Relaxed crystal structures

Mn4SiP3 (Pm), relaxed in r2SCAN:
{"group": "Pm", "cell": {"a": 5.268, "b": 3.195, "c": 5.973, "beta": 89.59}, "sites": [["Mn", "1a", 0.005, 0, 0.197], ["Mn", "1b", 0.5015, 0.5, 0.7063], ["Mn", "1b", 1.0026, 0.5, 0.8173], ["Mn", "1a", 0.5212, 0, 0.3035], ["Si", "1a", 0.1833, 0, 0.5674], ["P", "1b", 0.3147, 0.5, 0.0783], ["P", "1b", 0.8344, 0.5, 0.4447], ["P", "1a", 0.6961, 0, 0.9331]]}

K4Mn15S21 (C2/m), relaxed in r2SCAN:
{"group": "C2/m", "cell": {"a": 24.448, "b": 3.614, "c": 21.395, "beta": 124.26}, "sites": [["K", "4i", 0.7608, 0, 0.5917], ["K", "4i", 0.2789, 0, 0.777], ["Mn", "2a", 0, 0, 0], ["Mn", "4i", 0.5412, 0, 0.1712], ["Mn", "4i", 0.0615, 0, 0.3405], ["Mn", "4i", 0.5808, 0, 0.4992], ["Mn", "4i", 0.0877, 0, 0.6422], ["Mn", "4i", 0.5907, 0, 0.7937], ["Mn", "4i", 0.1133, 0, 0.9565], ["Mn", "4i", 0.2402, 0, 0.9195], ["S", "4i", 0.8006, 0, 0.9117], ["S", "4i", 0.3212, 0, 0.0615], ["S", "4i", 0.8476, 0, 0.2144], ["S", "4i", 0.3472, 0, 0.3609], ["S", "4i", 0.863, 0, 0.5242], ["S", "4i", 0.3902, 0, 0.6926], ["S", "4i", 0.9099, 0, 0.8535], ["S", "4i", 0.4505, 0, 0.0375], ["S", "4i", 0.9684, 0, 0.1852], ["S", "4i", 0.4874, 0, 0.3449], ["S", "2c", 0, 0, 0.5]]}

Cs4Mn15S21 (C2/m), relaxed in r2SCAN:
{"group": "C2/m", "cell": {"a": 25.843, "b": 3.589, "c": 20.352, "beta": 118.85}, "sites": [["Cs", "4i", 0.3342, 0, 0.0708], ["Cs", "4i", 0.9983, 0, 0.2075], ["Mn", "2a", 0, 0, 0], ["Mn", "4i", 0.6419, 0, 0.1022], ["Mn", "4i", 0.2871, 0, 0.227], ["Mn", "4i", 0.925, 0, 0.3524], ["Mn", "4i", 0.5574, 0, 0.4725], ["Mn", "4i", 0.1914, 0, 0.5966], ["Mn", "4i", 0.8292, 0, 0.7221], ["Mn", "4i", 0.6795, 0, 0.4368], ["S", "4i", 0.6219, 0, 0.3043], ["S", "4i", 0.2486, 0, 0.4254], ["S", "4i", 0.8784, 0, 0.5389], ["S", "4i", 0.5175, 0, 0.6573], ["S", "4i", 0.1531, 0, 0.7804], ["S", "4i", 0.7989, 0, 0.9079], ["S", "4i", 0.4509, 0, 0.0288], ["S", "4i", 0.101, 0, 0.1402], ["S", "4i", 0.7368, 0, 0.2664], ["S", "4i", 0.3697, 0, 0.3857], ["S", "2c", 0, 0, 0.5]]}

Mn3VON3 (R3m), relaxed in r2SCAN:
{"group": "R3m", "cell": {"a": 6.436, "c": 7.923}, "sites": [["V", "3a", 0, 0, 0], ["O", "3a", 0, 0, 0.2372], ["N", "9b", 0.8473, 0.1527, 0.9247], ["Mn", "9b", 0.172, 0.828, 0.3376]]}

Mn3SbON3 (R3m), relaxed in SCAN:
{"group": "R3m", "cell": {"a": 6.714, "c": 8.146}, "sites": [["Sb", "3a", 0, 0, 0], ["O", "3a", 0, 0, 0.2486], ["N", "9b", 0.8362, 0.1638, 0.9308], ["Mn", "9b", 0.1706, 0.8294, 0.3447]]}

K4Mn15Se21 (C2/m), relaxed in r2SCAN:
{"group": "C2/m", "cell": {"a": 25.65, "b": 3.821, "c": 22.364, "beta": 124.28}, "sites": [["K", "4i", 0.759, 0, 0.5891], ["K", "4i", 0.279, 0, 0.7747], ["Mn", "2a", 0, 0, 0], ["Mn", "4i", 0.5411, 0, 0.1704], ["Mn", "4i", 0.0636, 0, 0.3359], ["Mn", "4i", 0.5792, 0, 0.4944], ["Mn", "4i", 0.0852, 0, 0.6412], ["Mn", "4i", 0.59, 0, 0.7918], ["Mn", "4i", 0.1152, 0, 0.9561], ["Mn", "4i", 0.2413, 0, 0.9184], ["Se", "4i", 0.8012, 0, 0.9094], ["Se", "4i", 0.3227, 0, 0.0634], ["Se", "4i", 0.8482, 0, 0.2176], ["Se", "4i", 0.3496, 0, 0.3655], ["Se", "4i", 0.8618, 0, 0.5255], ["Se", "4i", 0.3839, 0, 0.6924], ["Se", "4i", 0.9108, 0, 0.8584], ["Se", "4i", 0.4485, 0, 0.0342], ["Se", "4i", 0.9709, 0, 0.1876], ["Se", "4i", 0.4908, 0, 0.3486], ["Se", "2c", 0, 0, 0.5]]}

Mn15Ge5C4 (P4/m), relaxed in r2SCAN:
{"group": "P4/m", "cell": {"a": 8.865, "c": 4.041}, "sites": [["Mn", "1b", 0, 0, 0.5], ["Mn", "4k", 0.4031, 0.2107, 0.5], ["Mn", "4j", 0.2051, 0.0788, 0], ["Mn", "4j", 0.2897, 0.3916, 0], ["Mn", "2e", 0, 0.5, 0], ["Ge", "4k", 0.1015, 0.289, 0.5], ["Ge", "1d", 0.5, 0.5, 0.5], ["C", "4j", 0.3991, 0.1975, 0]]}
